Relaxed crystal structures

LiLa2MoO6 (P21/c), relaxed in r2SCANh:
{"group": "P2_1/c", "cell": {"a": 5.602, "b": 5.643, "c": 9.682, "beta": 125.48}, "sites": [["Li", "2a", 0, 0, 0], ["La", "4e", 0.2426, 0.0535, 0.7495], ["Mo", "2d", 0.5, 0, 0.5], ["O", "4e", 0.1739, 0.1885, 0.4593], ["O", "4e", 0.2571, 0.7169, 0.4499], ["O", "4e", 0.3452, 0.0163, 0.2585]]}

Ca2FeTeO6 (P21/c), relaxed in r2SCAN+U:
{"group": "P2_1/c", "cell": {"a": 5.481, "b": 5.709, "c": 9.346, "beta": 125.13}, "sites": [["Ca", "4e", 0.2346, 0.0575, 0.749], ["Fe", "2a", 0, 0, 0], ["Te", "2d", 0.5, 0, 0.5], ["O", "4e", 0.1666, 0.1817, 0.4549], ["O", "4e", 0.2702, 0.7171, 0.4478], ["O", "4e", 0.3541, 0.0355, 0.2567]]}
